Relaxed surfaces of ZnNi5 (P63/mcm)

Miller indices refer to the conventional cell with roughly a = 4.3 Å, c = 8.1 Å. A slab's termination, or an adsorbate's site, needn't be the most stable one. Unless it was free, the lattice is the bulk crystal's, which may come from another functional.

A (0001) slab (20 Ni and 4 Zn atoms, net moment 11.8 μB), relaxed in r2SCAN with the first 12 atoms held:
24
Lattice="4.3019 0 0 -2.151 3.7256 0 0 0 28.2146" pbc="T T F"
Ni 1.47 0 11.057
Ni -0.735 1.273 11.057
Ni 1.416 2.453 11.057
Zn 0 0 13.091
Ni 2.151 1.242 13.091
Ni 0 2.484 13.091
Ni 2.832 0 15.124
Ni 0.735 1.273 15.124
Ni -1.416 2.453 15.124
Zn 0 0 17.158
Ni 2.151 1.242 17.158
Ni 0 2.484 17.158
Ni 2.849 0 7.028
Ni 0.726 1.258 7.028
Ni -1.424 2.467 7.028
Zn 0 0 9.049
Ni 2.151 1.242 9.014
Ni 0 2.484 9.014
Ni 1.444 0 19.19
Ni -0.722 1.251 19.19
Ni 1.429 2.475 19.19
Ni 2.151 1.242 21.159
Ni 0 2.484 21.159
Zn 0 0 21.364

A (11-20) slab (50 Ni and 10 Zn atoms, net moment 30.5 μB), relaxed in r2SCAN:
60
Lattice="7.4511 0 0 0 8.1341 0 0 0 24.0537" pbc="T T F"
Ni 0 2.034 7.208
Ni 2.482 2.034 7.182
Ni 4.969 2.034 7.182
Zn 3.726 4.159 7.575
Zn 3.726 8.042 7.575
Ni 1.218 0.004 7.757
Ni 6.233 0.004 7.757
Ni 1.218 4.063 7.757
Ni 6.233 4.063 7.757
Ni 0 6.101 8.367
Ni 2.452 6.101 8.451
Ni 4.999 6.101 8.451
Ni 1.271 2.034 9.205
Ni 3.726 2.034 9.222
Ni 6.18 2.034 9.205
Ni 2.501 4.079 9.84
Ni 4.95 4.079 9.84
Ni 2.501 8.122 9.84
Ni 4.95 8.122 9.84
Zn 0 4.08 9.907
Zn 0 8.122 9.907
Ni 3.726 6.101 10.545
Ni 1.282 6.101 10.591
Ni 6.169 6.101 10.591
Ni 2.459 2.034 11.306
Ni 4.993 2.034 11.306
Ni 0 2.034 11.389
Ni 1.256 0 12.027
Zn 3.726 0 12.027
Ni 6.195 0 12.027
Ni 1.256 4.067 12.027
Zn 3.726 4.067 12.027
Ni 6.195 4.067 12.027
Ni 0 6.101 12.665
Ni 2.459 6.101 12.748
Ni 4.993 6.101 12.748
Ni 1.282 2.034 13.463
Ni 3.726 2.034 13.509
Ni 6.169 2.034 13.463
Zn 0 0.012 14.146
Zn 0 4.055 14.146
Ni 2.501 0.012 14.214
Ni 4.95 0.012 14.214
Ni 2.501 4.055 14.214
Ni 4.95 4.055 14.214
Ni 1.271 6.101 14.848
Ni 3.726 6.101 14.832
Ni 6.18 6.101 14.848
Ni 2.452 2.034 15.603
Ni 4.999 2.034 15.603
Ni 0 2.034 15.686
Ni 1.218 4.071 16.296
Ni 6.233 4.071 16.296
Ni 1.218 8.13 16.296
Ni 6.233 8.13 16.296
Zn 3.726 0.092 16.478
Zn 3.726 3.975 16.478
Ni 0 6.101 16.846
Ni 2.482 6.101 16.872
Ni 4.969 6.101 16.872

A (10-10) slab (30 Ni and 6 Zn atoms, net moment 18.1 μB), relaxed in r2SCAN with the first 12 atoms held:
36
Lattice="4.3019 0 0 0 8.1341 0 0 0 23.9148" pbc="T T F"
Zn 2.151 0 10.716
Ni 3.621 2.034 10.716
Zn 2.151 4.067 10.716
Ni 0.681 6.101 10.716
Ni 0 0 11.957
Ni 1.416 2.034 11.989
Ni 0 4.067 11.957
Ni 2.886 6.101 11.989
Ni 2.151 0 13.199
Ni 3.567 2.034 13.168
Ni 2.151 4.067 13.199
Ni 0.735 6.101 13.168
Zn 0 0 6.959
Zn 0 4.067 6.959
Ni 1.421 2.034 7.15
Ni 2.881 6.101 7.15
Ni 2.151 0 8.181
Ni 3.559 2.034 8.241
Ni 2.151 4.067 8.181
Ni 0.743 6.101 8.241
Ni 0 0 9.461
Ni 1.421 2.034 9.474
Ni 0 4.067 9.461
Ni 2.881 6.101 9.474
Zn 0 0 14.419
Ni 1.48 2.034 14.449
Zn 0 4.067 14.419
Ni 2.822 6.101 14.449
Ni 2.151 0 15.784
Ni 3.54 2.034 15.753
Ni 2.151 4.067 15.784
Ni 0.762 6.101 15.753
Ni 0 0 16.836
Ni 1.385 2.034 16.803
Ni 0 4.067 16.836
Ni 2.917 6.101 16.803

A (11-21) slab (50 Ni and 10 Zn atoms, net moment 30.1 μB), relaxed in r2SCAN with the first 24 atoms held:
60
Lattice="7.4511 0 0 3.7256 8.4137 0 0 0 23.5283" pbc="T T F"
Ni 2.484 2.832 10.3
Ni 4.967 2.832 10.3
Zn 7.451 2.832 10.3
Ni 2.453 0.504 11.149
Ni 4.999 0.504 11.149
Ni 7.451 0.49 11.201
Ni 4.967 6.764 11.34
Zn 7.451 6.764 11.34
Ni 9.935 6.764 11.34
Ni 3.726 4.624 11.478
Ni 6.178 4.61 11.53
Ni 8.724 4.61 11.53
Ni 1.242 2.282 12.379
Zn 3.726 2.282 12.379
Ni 6.209 2.282 12.379
Ni 4.999 8.368 13.228
Ni 9.904 8.368 13.228
Ni 7.451 8.354 13.281
Zn 3.726 6.214 13.419
Ni 6.209 6.214 13.419
Ni 8.693 6.214 13.419
Ni 2.453 4.06 13.61
Ni 4.999 4.06 13.61
Ni 7.451 4.074 13.558
Zn 7.451 7.812 7.012
Ni 2.468 1.531 7.142
Ni 4.983 1.531 7.142
Ni 7.451 1.544 7.18
Ni 4.957 7.855 7.211
Ni 9.945 7.855 7.211
Ni 6.193 5.728 7.45
Ni 8.71 5.728 7.45
Ni 3.726 5.8 7.427
Zn 3.726 3.426 8.089
Ni 6.225 3.388 8.161
Ni 8.677 3.388 8.161
Ni 3.726 1.033 9.134
Ni 1.275 1.058 9.117
Ni 6.176 1.058 9.117
Ni 6.222 7.302 9.23
Ni 8.68 7.302 9.23
Zn 3.726 7.324 9.302
Ni 2.463 5.135 9.443
Ni 4.988 5.135 9.443
Ni 7.451 5.143 9.41
Zn 7.451 1.732 14.403
Ni 2.493 1.728 14.484
Ni 4.958 1.728 14.484
Ni 6.188 7.796 15.294
Ni 8.714 7.796 15.294
Ni 3.726 7.779 15.389
Ni 2.503 5.645 15.477
Ni 4.948 5.645 15.477
Ni 3.726 3.545 15.595
Ni 6.197 3.522 15.624
Ni 8.705 3.522 15.624
Zn 7.451 5.68 15.631
Ni 1.218 1.172 16.395
Ni 6.233 1.172 16.395
Zn 3.726 1.133 16.535
